Relaxed structures from a DFT study of the reaction Hf(NMe2)3* → Hf(NMe2)2* + NMe2* (further dissociation; following Hf(NMe2)4 → Hf(NMe2)3* + NMe2*; the grafted Hf is bonded to two O of the surface) on bare amorphous InGaZnO4

They can include metastable forms and reference structures, such as a clean host or a free molecule. Learned potentials proposed many of the starting structures, and made any amorphous part.

A slab (C8Ga12H30HfIn12N4O51Zn12), relaxed in r2SCAN+rVV10 with the first 49 atoms held:
130
Lattice="10.829 0 0 0.3179 10.7511 0 0 0 27.5" pbc="T T F"
H 6.159 1.301 6.038
H 9.985 6.903 6
O 6.706 1.677 6.732
H 1.832 8.44 6.737
O 10.09 6.826 6.95
O 8.868 9.608 7.05
H 6.772 5.285 7.134
O 2.513 8.651 7.381
H 3.297 10.146 7.561
Zn 3.717 7.121 7.902
Zn 6.086 3.032 8.03
O 6.423 4.947 7.963
O 2.601 5.678 8.016
In 7.698 0.346 8.124
Zn 0.766 6.134 8.088
Ga 9.493 8.29 8.071
O 3.888 10.652 8.162
O 5.386 7.717 8.442
O 4.489 2.702 9.114
O 0.259 7.92 9.051
O 1.716 3.176 9.243
Zn 1.709 9.127 9.236
Ga 4.83 9.322 9.173
O 7.258 2.042 9.269
In 2.622 1.39 9.402
H 9.552 5.044 9.396
O 10.501 5.272 9.447
O 8.415 7.617 9.45
O 6.345 10.305 9.376
In 3.377 4.463 9.578
In 6.727 6.307 9.645
O 9.246 10.39 9.787
O 0.994 0.127 9.881
O 3.435 8.628 10.243
In 5.629 1.426 10.6
O 8.09 4.944 10.619
O 4.987 5.459 10.582
Ga 10.218 0.599 10.681
O 9.913 2.411 10.734
Zn 8.079 2.971 10.749
In 10.23 7.105 10.838
In 7.68 9.351 10.783
In 0.573 3.853 10.89
O 3.678 0.929 11.12
O 2.184 5.177 11.183
Zn 4.381 7.154 11.381
O 6.286 7.765 11.385
O 6.467 2.804 11.964
Zn 2.419 8.978 11.968
O 0.594 8.491 11.905
O 6.539 0.068 12
Zn 5.752 4.583 12.236
O 10.417 5.531 12.174
O 8.824 8.3 12.22
O 1.555 2.286 12.442
Ga 8.675 5.055 12.407
O 9.983 0.364 12.542
Ga 2.996 1.155 12.819
O 3.197 7.285 12.936
Ga 10.216 9.303 13.037
O 8.888 3.424 13.222
In 2.355 5.312 13.245
O 7.152 5.704 13.172
Ga 7.135 7.562 13.176
O 2.833 10.197 13.385
In 10.664 2.318 13.545
O 4.271 4.549 13.45
In 6.428 1.198 13.673
O 4.363 1.651 13.962
Zn 3.968 8.412 14.341
O 5.839 8.384 14.263
O 0.93 4.246 14.352
O 8.285 7.857 14.671
Ga 4.666 3.346 14.772
O 10.641 9.585 14.819
O 6.537 2.93 14.968
Ga 8.28 3.462 15.005
Zn 1.64 10.094 14.966
O 7.569 10.656 15.14
Zn 9.085 0.214 15.279
O 9.533 2.048 15.306
Ga 6.908 8.99 15.724
O 9.037 4.947 15.801
Ga 9.132 6.872 15.929
O 2.784 8.661 15.876
Ga 0.155 4.708 15.976
O 2.117 0.611 16.164
O 3.695 3.8 16.163
O 10.961 6.6 16.191
Zn 1.882 7.188 16.767
O 5.502 9.546 16.835
In 2.349 2.554 16.99
H 5.46 1.722 17.056
O 0.614 3.543 17.238
N 8.096 7.974 17.223
H 9.588 9.47 17.235
Hf 3.703 10.116 17.209
H 4.59 7.096 17.459
H 4.599 5.333 17.678
H 6.762 6.414 17.705
C 8.9 8.978 17.932
C 5.135 1.844 18.09
N 2.774 6.297 18.126
C 4.212 6.281 18.083
C 7.318 7.208 18.205
H 0.971 9.826 18.175
N 3.746 1.384 18.27
H 5.255 2.9 18.359
H 8.252 9.735 18.39
H 5.805 1.244 18.721
H 6.603 7.861 18.712
H 9.509 8.52 18.719
H 2.659 4.328 18.906
N 2.889 9.364 18.902
H 7.976 6.752 18.954
H 1.185 5.288 19.059
C 2.272 5.355 19.077
H 4.638 6.413 19.092
C 1.453 9.387 19.057
H 1.051 8.368 19.193
C 3.413 1.473 19.698
H 2.379 1.173 19.873
H 4.622 8.799 19.936
H 1.137 9.98 19.931
H 3.546 2.497 20.073
H 2.6 5.616 20.101
C 3.537 8.813 20.067
H 4.06 0.817 20.294
H 3.203 7.785 20.256
H 3.313 9.41 20.965

A slab (C8Ga12H30HfIn12N4O51Zn12), relaxed in r2SCAN+rVV10 with the first 49 atoms held:
130
Lattice="10.829 0 0 0.3179 10.7511 0 0 0 27.5" pbc="T T F"
H 6.159 1.301 6.038
H 9.985 6.903 6
O 6.706 1.677 6.732
H 1.832 8.44 6.737
O 10.09 6.826 6.95
O 8.868 9.608 7.05
H 6.772 5.285 7.134
O 2.513 8.651 7.381
H 3.297 10.146 7.561
Zn 3.717 7.121 7.902
Zn 6.086 3.032 8.03
O 6.423 4.947 7.963
O 2.601 5.678 8.016
In 7.698 0.346 8.124
Zn 0.766 6.134 8.088
Ga 9.493 8.29 8.071
O 3.888 10.652 8.162
O 5.386 7.717 8.442
O 4.489 2.702 9.114
O 0.259 7.92 9.051
O 1.716 3.176 9.243
Zn 1.709 9.127 9.236
Ga 4.83 9.322 9.173
O 7.258 2.042 9.269
In 2.622 1.39 9.402
H 9.552 5.044 9.396
O 10.501 5.272 9.447
O 8.415 7.617 9.45
O 6.345 10.305 9.376
In 3.377 4.463 9.578
In 6.727 6.307 9.645
O 9.246 10.39 9.787
O 0.994 0.127 9.881
O 3.435 8.628 10.243
In 5.629 1.426 10.6
O 8.09 4.944 10.619
O 4.987 5.459 10.582
Ga 10.218 0.599 10.681
O 9.913 2.411 10.734
Zn 8.079 2.971 10.749
In 10.23 7.105 10.838
In 7.68 9.351 10.783
In 0.573 3.853 10.89
O 3.678 0.929 11.12
O 2.184 5.177 11.183
Zn 4.381 7.154 11.381
O 6.286 7.765 11.385
O 6.467 2.804 11.964
Zn 2.419 8.978 11.968
O 0.564 8.483 11.934
O 6.575 0.1 11.96
O 10.407 5.529 12.185
Zn 5.739 4.598 12.278
O 1.548 2.411 12.446
Ga 8.662 5.049 12.434
O 8.747 8.309 12.367
O 10.09 0.342 12.573
Ga 3.001 1.291 12.775
O 3.19 7.324 12.912
Ga 10.17 9.291 13.055
O 8.887 3.359 13.166
In 2.375 5.363 13.234
O 7.155 5.738 13.194
O 2.831 10.321 13.236
Ga 7.113 7.604 13.328
In 6.368 1.254 13.612
In 10.681 2.337 13.574
O 4.294 4.625 13.568
O 4.323 1.757 13.946
O 5.767 8.569 14.189
Zn 3.917 8.564 14.29
O 1.055 4.324 14.474
Zn 1.49 10.341 14.564
Ga 4.69 3.388 14.866
O 10.6 9.528 14.868
O 6.534 2.935 14.964
Ga 8.287 3.343 14.969
O 8.003 7.834 15.042
O 7.524 10.733 14.995
O 9.569 1.978 15.314
Zn 9.007 0.169 15.363
O 2.473 8.814 15.535
O 9.088 4.84 15.55
Ga 6.622 9.278 15.771
O 1.773 0.861 15.883
Ga 10.937 4.894 15.974
Ga 8.654 6.601 16.195
O 10.57 6.703 16.342
O 3.909 3.65 16.423
Zn 0.827 8.197 16.383
O 4.886 9.921 16.375
H 9.317 9.255 16.84
In 2.202 2.713 16.877
H 5.9 6.82 17.007
Hf 3.129 10.243 16.951
H 6.028 5.07 17.275
O 0.68 3.912 17.36
H 3.237 7.279 17.534
N 7.343 9.216 17.518
C 6.329 6.058 17.667
N 7.763 6.226 17.782
C 8.734 9.415 17.762
H 5.017 1.361 17.989
N 1.852 8.8 18.1
H 8.125 4.162 18.233
H 8.979 10.424 18.16
N 2.943 1.216 18.417
C 2.61 7.558 18.386
H 9.133 8.687 18.49
C 8.345 5.183 18.601
H 5.842 6.166 18.649
H 1.938 6.716 18.598
H 5.551 8.975 18.56
H 9.431 5.281 18.65
C 4.33 1.529 18.82
C 6.614 9.134 18.75
H 4.43 2.575 19.129
H 0.437 10.011 19.099
H 1.009 1.297 19.287
H 3.263 7.691 19.259
C 1.05 9.128 19.28
H 6.977 8.292 19.362
H 6.712 10.051 19.357
H 0.379 8.298 19.535
C 2.055 1.432 19.571
H 7.952 5.242 19.626
H 4.634 0.893 19.659
H 2.158 2.451 19.966
H 1.681 9.318 20.157
H 2.286 0.74 20.389

A slab (C8Ga12H30HfIn12N4O51Zn12), relaxed in r2SCAN+rVV10 with the first 49 atoms held:
130
Lattice="10.829 0 0 0.3179 10.7511 0 0 0 27.5" pbc="T T F"
H 6.159 1.301 6.038
H 9.985 6.903 6
O 6.706 1.677 6.732
H 1.832 8.44 6.737
O 10.09 6.826 6.95
O 8.868 9.608 7.05
H 6.772 5.285 7.134
O 2.513 8.651 7.381
H 3.297 10.146 7.561
Zn 3.717 7.121 7.902
Zn 6.086 3.032 8.03
O 6.423 4.947 7.963
O 2.601 5.678 8.016
In 7.698 0.346 8.124
Zn 0.766 6.134 8.088
Ga 9.493 8.29 8.071
O 3.888 10.652 8.162
O 5.386 7.717 8.442
O 4.489 2.702 9.114
O 0.259 7.92 9.051
O 1.716 3.176 9.243
Zn 1.709 9.127 9.236
Ga 4.83 9.322 9.173
O 7.258 2.042 9.269
In 2.622 1.39 9.402
H 9.552 5.044 9.396
O 10.501 5.272 9.447
O 8.415 7.617 9.45
O 6.345 10.305 9.376
In 3.377 4.463 9.578
In 6.727 6.307 9.645
O 9.246 10.39 9.787
O 0.994 0.127 9.881
O 3.435 8.628 10.243
In 5.629 1.426 10.6
O 8.09 4.944 10.619
O 4.987 5.459 10.582
Ga 10.218 0.599 10.681
O 9.913 2.411 10.734
Zn 8.079 2.971 10.749
In 10.23 7.105 10.838
In 7.68 9.351 10.783
In 0.573 3.853 10.89
O 3.678 0.929 11.12
O 2.184 5.177 11.183
Zn 4.381 7.154 11.381
O 6.286 7.765 11.385
O 6.467 2.804 11.964
Zn 2.419 8.978 11.968
O 0.582 8.451 11.938
O 6.646 0.119 11.957
O 1.513 2.405 12.178
O 10.412 5.552 12.196
Zn 5.74 4.594 12.265
Ga 8.681 5.03 12.427
O 8.766 8.332 12.445
O 10.011 0.301 12.547
Ga 2.871 1.257 12.832
O 3.213 7.303 12.904
Ga 10.284 9.279 13.119
O 8.963 3.388 13.223
In 2.372 5.397 13.206
O 7.173 5.735 13.193
Ga 7.109 7.591 13.221
O 2.91 10.208 13.292
In 10.708 2.169 13.491
In 6.432 1.209 13.621
O 4.31 4.642 13.612
O 4.367 1.691 13.902
O 5.773 8.678 13.947
Zn 3.916 8.578 14.233
O 1.191 4.397 14.536
O 1.533 1.509 14.589
Ga 4.734 3.302 14.75
O 6.569 2.909 14.947
O 10.75 9.561 14.934
Ga 8.339 3.337 15.001
Zn 1.857 10.404 15.007
O 7.83 7.783 15.165
O 7.531 10.711 15.155
Zn 9.076 0.121 15.346
O 9.53 1.946 15.33
Ga 6.6 9.161 15.545
O 9.02 4.842 15.747
O 2.709 8.741 15.706
Ga 10.937 4.924 15.94
O 10.637 6.748 16.1
In 1.891 2.525 16.347
H 3.21 5.348 16.308
Ga 8.758 6.67 16.274
Zn 0.933 8.207 16.372
N 3.954 3.379 16.503
O 5.306 9.32 16.775
O 2.272 0.594 17.017
C 3.836 4.767 16.988
H 4.946 1.584 17.058
H 4.819 5.244 17.058
O 0.739 3.885 17.266
C 4.764 2.584 17.456
Hf 3.518 9.749 17.528
H 5.731 3.065 17.627
H 6.222 7.196 17.726
H 3.362 4.779 17.973
N 8.272 6.832 18.057
H 3.051 7.002 18.104
N 1.688 8.611 18.198
H 4.242 2.486 18.412
H 6.575 5.596 18.44
C 6.879 6.659 18.416
H 10.168 6.175 18.693
C 2.237 7.362 18.745
H 1.501 6.55 18.807
H 0.403 10.173 18.776
H 8.871 5.028 19.04
C 9.12 6.101 18.985
C 0.746 9.206 19.15
H 10.699 8.564 19.304
H 6.039 9.297 19.294
H 6.69 7.058 19.422
N 4.176 10.251 19.412
H 2.65 7.53 19.749
H 2.203 0.731 19.831
H 9.02 6.513 19.998
C 5.437 9.859 20.009
H 1.22 9.368 20.126
C 3.117 0.367 20.305
H 6.018 10.743 20.318
H 3.718 1.244 20.593
H 5.298 9.24 20.909
H 3.151 10.613 21.242
